Relaxed crystal structures

Be2AlGe2N5 (P-3m1), relaxed in r2SCAN:
{"group": "P-3m1", "cell": {"a": 2.975, "c": 12.04}, "sites": [["Be", "2d", "1/3", "2/3", 0.439], ["Al", "1a", 0, 0, 0], ["Ge", "2d", "1/3", "2/3", 0.771], ["N", "1b", 0, 0, 0.5], ["N", "2d", "1/3", "2/3", 0.2974], ["N", "2d", "1/3", "2/3", 0.915]]}

Be2AlGe2N5 (P21), relaxed in r2SCAN:
{"group": "P2_1", "cell": {"a": 5.978, "b": 4.867, "c": 13.081, "beta": 96.66}, "sites": [["Al", "2a", 0.9828, -0.0008, 0.9317], ["Al", "2a", 0.4833, 0, 0.9319], ["Be", "2a", 0.2832, 0.0042, 0.1364], ["Ge", "2a", 0.7878, 0.0025, 0.1401], ["Be", "2a", 0.0835, -0.0001, 0.3344], ["Ge", "2a", 0.5832, 0.0006, 0.3373], ["Be", "2a", 0.3831, 0.0001, 0.5319], ["Ge", "2a", 0.8844, 0, 0.5345], ["Be", "2a", 0.1819, 0.0001, 0.729], ["Ge", "2a", 0.6855, -0.0002, 0.7317], ["N", "2a", 0.9756, 0.3854, 0.9297], ["N", "2a", 0.4872, 0.3867, 0.9294], ["N", "2a", 0.2841, 0.3651, 0.136], ["N", "2a", 0.7854, 0.384, 0.141], ["N", "2a", 0.0745, 0.3663, 0.3325], ["N", "2a", 0.5903, 0.3857, 0.3378], ["N", "2a", 0.3897, 0.3669, 0.5294], ["N", "2a", 0.8765, 0.3849, 0.535], ["N", "2a", 0.1749, 0.3669, 0.7268], ["N", "2a", 0.6908, 0.385, 0.7327]]}

Be2AlGe2N5 (C2221), relaxed in r2SCAN:
{"group": "C222_1", "cell": {"a": 4.228, "b": 21.248, "c": 4.211}, "sites": [["Be", "4b", 0, 0.9508, 0.25], ["Be", "4b", 0, 0.3522, 0.25], ["Ge", "4b", 0, 0.5492, 0.25], ["Ge", "4b", 0, 0.1476, 0.25], ["Al", "4b", 0, 0.7501, 0.25], ["N", "4a", 0.2333, 0, 0], ["N", "8c", 0.7498, 0.0984, 0.9832], ["N", "8c", 0.2574, 0.1972, 0.993]]}

Be2AlGe2N5 (P21), relaxed in r2SCAN:
{"group": "P2_1", "cell": {"a": 5.196, "b": 4.87, "c": 7.908, "beta": 109.14}, "sites": [["Al", "2a", 0.8283, 0, -0.0081], ["Ge", "2a", 0.4402, 0.0064, 0.2051], ["Ge", "2a", 0.0445, -0.0001, 0.4064], ["Be", "2a", 0.6272, -0.0014, 0.6016], ["Be", "2a", 0.2345, -0.0024, 0.7983], ["N", "2a", 0.8247, 0.3856, 0.0034], ["N", "2a", 0.4481, 0.3853, 0.2106], ["N", "2a", 0.0383, 0.3836, 0.3936], ["N", "2a", 0.6227, 0.3655, 0.5932], ["N", "2a", 0.2269, 0.3659, 0.7969]]}

Be2AlGe2N5 (P21), relaxed in r2SCAN:
{"group": "P2_1", "cell": {"a": 5.976, "b": 4.865, "c": 25.985, "beta": 89.95}, "sites": [["Al", "2a", 0.6237, 0, 0.9129], ["Al", "2a", 0.1267, -0.0005, 0.9132], ["Al", "2a", 0.8735, 0.0025, 0.0182], ["Al", "2a", 0.376, 0.0018, 0.0186], ["Be", "2a", 0.6261, 0.0044, 0.1209], ["Ge", "2a", 0.1221, 0.0035, 0.1226], ["Be", "2a", 0.8758, 0.0003, 0.22], ["Ge", "2a", 0.3763, 0.0009, 0.2214], ["Be", "2a", 0.6259, 0.0004, 0.3186], ["Ge", "2a", 0.1254, 0.0003, 0.3203], ["Be", "2a", 0.8751, 0.0002, 0.4173], ["Ge", "2a", 0.3759, 0.0002, 0.419], ["Be", "2a", 0.6252, 0.0002, 0.5159], ["Ge", "2a", 0.1243, 0.0001, 0.5176], ["Be", "2a", 0.8741, 0.0002, 0.6145], ["Ge", "2a", 0.3753, 0.0002, 0.6161], ["Be", "2a", 0.6243, 0.0003, 0.7132], ["Ge", "2a", 0.1232, 0.0002, 0.7144], ["Be", "2a", 0.8751, 0.0004, 0.8118], ["Ge", "2a", 0.372, -0.0001, 0.8129], ["N", "2a", 0.6202, 0.3869, 0.9121], ["N", "2a", 0.1319, 0.3864, 0.9125], ["N", "2a", 0.8748, 0.3868, 0.0179], ["N", "2a", 0.3754, 0.386, 0.0182], ["N", "2a", 0.6251, 0.3649, 0.1211], ["N", "2a", 0.1245, 0.3852, 0.1234], ["N", "2a", 0.8843, 0.3665, 0.2191], ["N", "2a", 0.3694, 0.386, 0.2217], ["N", "2a", 0.6185, 0.3669, 0.3173], ["N", "2a", 0.1333, 0.3853, 0.3203], ["N", "2a", 0.8827, 0.3668, 0.4158], ["N", "2a", 0.3682, 0.3852, 0.4188], ["N", "2a", 0.6177, 0.3668, 0.5144], ["N", "2a", 0.132, 0.3852, 0.5174], ["N", "2a", 0.8818, 0.3668, 0.6131], ["N", "2a", 0.3675, 0.3852, 0.616], ["N", "2a", 0.617, 0.3671, 0.7119], ["N", "2a", 0.1311, 0.3852, 0.7146], ["N", "2a", 0.8816, 0.3674, 0.8108], ["N", "2a", 0.3671, 0.3852, 0.8136]]}
